Relaxed crystal structures

HoCu4In (F-43m), relaxed in r2SCAN:
{"group": "F-43m", "cell": {"a": 7.146}, "sites": [["Ho", "4a", 0, 0, 0], ["In", "4c", 0.25, 0.25, 0.25], ["Cu", "16e", 0.6247, 0.6247, 0.6247]]}

HoMgCu4 (F-43m), relaxed in r2SCAN:
{"group": "F-43m", "cell": {"a": 7.135}, "sites": [["Ho", "4a", 0, 0, 0], ["Mg", "4c", 0.25, 0.25, 0.25], ["Cu", "16e", 0.6237, 0.6237, 0.6237]]}

HoMg3Cu2Ag2 (Pn-3m), no spin, relaxed in r2SCAN:
{"group": "Pn-3m", "origin": 2, "cell": {"a": 6.645}, "sites": [["Ho", "2a", 0.25, 0.25, 0.25], ["Cu", "4b", 0, 0, 0], ["Ag", "4c", 0.5, 0.5, 0.5], ["Mg", "6d", 0.25, 0.75, 0.75]]}

HoMgCu2Al2 (C2221), relaxed in r2SCAN:
{"group": "C222_1", "cell": {"a": 7.197, "b": 7.499, "c": 7.48}, "sites": [["Ho", "4a", 0.2644, 0, 0], ["Mg", "4b", 0, 0.7555, 0.25], ["Cu", "8c", 0.8686, 0.6309, 0.6249], ["Al", "8c", 0.6321, 0.3699, 0.6276]]}

HoCu2Au4 (I4/mmm), relaxed in r2SCAN:
{"group": "I4/mmm", "cell": {"a": 6.865, "c": 5.176}, "sites": [["Ho", "2a", 0, 0, 0], ["Cu", "4d", 0, 0.5, 0.25], ["Au", "8h", 0.299, 0.299, 0]]}

HoMgCu2Zn2 (Imm2), relaxed in r2SCAN:
{"group": "Imm2", "cell": {"a": 5.206, "b": 5.201, "c": 7.137}, "sites": [["Ho", "2a", 0, 0, 0], ["Mg", "2b", 0, 0.5, 0.2454], ["Cu", "4c", 0.2518, 0, 0.3728], ["Zn", "4d", 0, 0.2492, 0.6171]]}

HoPd2Cu2In (P-4m2), relaxed in r2SCAN:
{"group": "P-4m2", "cell": {"a": 5.246, "c": 7.238}, "sites": [["Ho", "1a", 0, 0, 0], ["Ho", "1c", 0.5, 0.5, 0.5], ["In", "2g", 0, 0.5, 0.2483], ["Cu", "4j", 0.2476, 0, 0.3879], ["Pd", "4k", 0.2497, 0.5, 0.8609]]}

HoPd2Cu2In (Imm2), no spin, relaxed in r2SCAN:
{"group": "Imm2", "cell": {"a": 5.04, "b": 5.455, "c": 7.217}, "sites": [["Ho", "2a", 0, 0, 0], ["In", "2b", 0, 0.5, 0.2408], ["Cu", "4c", 0.2505, 0, 0.3804], ["Pd", "4d", 0, 0.2493, 0.6293]]}

HoMgCu3Ag (R3m), no spin, relaxed in r2SCAN:
{"group": "R3m", "cell": {"a": 5.119, "c": 12.982}, "sites": [["Ho", "3a", 0, 0, 0], ["Mg", "3a", 0, 0, 0.2423], ["Ag", "3a", 0, 0, 0.621], ["Cu", "9b", 0.1655, 0.8345, 0.456]]}

HoCu4Pb (F-43m), relaxed in r2SCAN:
{"group": "F-43m", "cell": {"a": 7.286}, "sites": [["Ho", "4a", 0, 0, 0], ["Pb", "4c", 0.25, 0.25, 0.25], ["Cu", "16e", 0.6256, 0.6256, 0.6256]]}

HoMgCu2Zn2 (Imm2), relaxed in PBEsol:
{"group": "Imm2", "cell": {"a": 5.153, "b": 5.124, "c": 7.176}, "sites": [["Ho", "2a", 0, 0, 0], ["Mg", "2b", 0, 0.5, 0.2465], ["Cu", "4c", 0.2498, 0, 0.3724], ["Zn", "4d", 0, 0.2488, 0.6198]]}
